Relaxed crystal structures

PbMg24Zn7O32 (Pm-3m), relaxed in r2SCAN:
{"group": "Pm-3m", "cell": {"a": 8.545}, "sites": [["Pb", "1a", 0, 0, 0], ["Zn", "1b", 0.5, 0.5, 0.5], ["Zn", "3c", 0, 0.5, 0.5], ["Zn", "3d", 0.5, 0, 0], ["Mg", "12i", 0, 0.2567, 0.2567], ["Mg", "12j", 0.5, 0.2512, 0.2512], ["O", "6e", 0.2731, 0, 0], ["O", "6f", 0.2521, 0.5, 0.5], ["O", "8g", 0.2496, 0.2496, 0.2496], ["O", "12h", 0.2554, 0.5, 0]]}

PbZn7Al16O32 (P-43m), relaxed in r2SCAN:
{"group": "P-43m", "cell": {"a": 8.161}, "sites": [["Pb", "1a", 0, 0, 0], ["Zn", "3c", 0, 0.5, 0.5], ["Zn", "4e", 0.2512, 0.2512, 0.2512], ["Al", "4e", 0.6235, 0.6235, 0.6235], ["Al", "12i", 0.1294, 0.1294, 0.6189], ["O", "4e", 0.3896, 0.3896, 0.3896], ["O", "12i", 0.8899, 0.8899, 0.3879], ["O", "4e", 0.844, 0.844, 0.844], ["O", "12i", 0.3656, 0.3656, 0.8577]]}

Mg24Zn7GeO32 (Pm-3m), relaxed in r2SCAN:
{"group": "Pm-3m", "cell": {"a": 8.487}, "sites": [["Ge", "1a", 0, 0, 0], ["Zn", "1b", 0.5, 0.5, 0.5], ["Zn", "3c", 0, 0.5, 0.5], ["Zn", "3d", 0.5, 0, 0], ["Mg", "12i", 0, 0.2529, 0.2529], ["Mg", "12j", 0.5, 0.2505, 0.2505], ["O", "6e", 0.2608, 0, 0], ["O", "6f", 0.251, 0.5, 0.5], ["O", "8g", 0.2497, 0.2497, 0.2497], ["O", "12h", 0.2524, 0.5, 0]]}

PbMg31Zn8O40 (I4/m), relaxed in r2SCAN:
{"group": "I4/m", "cell": {"a": 9.519, "c": 16.997}, "sites": [["Pb", "2a", 0, 0, 0], ["Mg", "2b", 0, 0, 0.5], ["Mg", "8h", 0.2047, 0.405, 0], ["Mg", "8h", 0.3057, 0.1009, 0], ["Mg", "16i", 0.1036, 0.2024, 0.1269], ["Zn", "16i", 0.3987, 0.2991, 0.126], ["Mg", "8g", 0, 0.5, 0.125], ["Mg", "4e", 0, 0, 0.2545], ["Mg", "16i", 0.2004, 0.4015, 0.2501], ["O", "8h", 0.1131, 0.2197, 0], ["O", "8h", 0.4025, 0.3013, 0], ["O", "4c", 0, 0.5, 0], ["O", "4e", 0, 0, 0.1384], ["O", "4e", 0, 0, 0.3754], ["O", "16i", 0.1978, 0.4016, 0.1265], ["O", "16i", 0.2975, 0.0959, 0.1244], ["O", "16i", 0.1019, 0.2019, 0.25], ["O", "4d", 0, 0.5, 0.25]]}

Ba2ZnO2Te (P4/mmm), relaxed in HSEsol:
{"group": "P4/mmm", "cell": {"a": 4.165, "c": 7.381}, "sites": [["Zn", "1a", 0, 0, 0], ["Te", "1b", 0, 0, 0.5], ["Ba", "2h", 0.5, 0.5, 0.2351], ["O", "2f", 0, 0.5, 0]]}
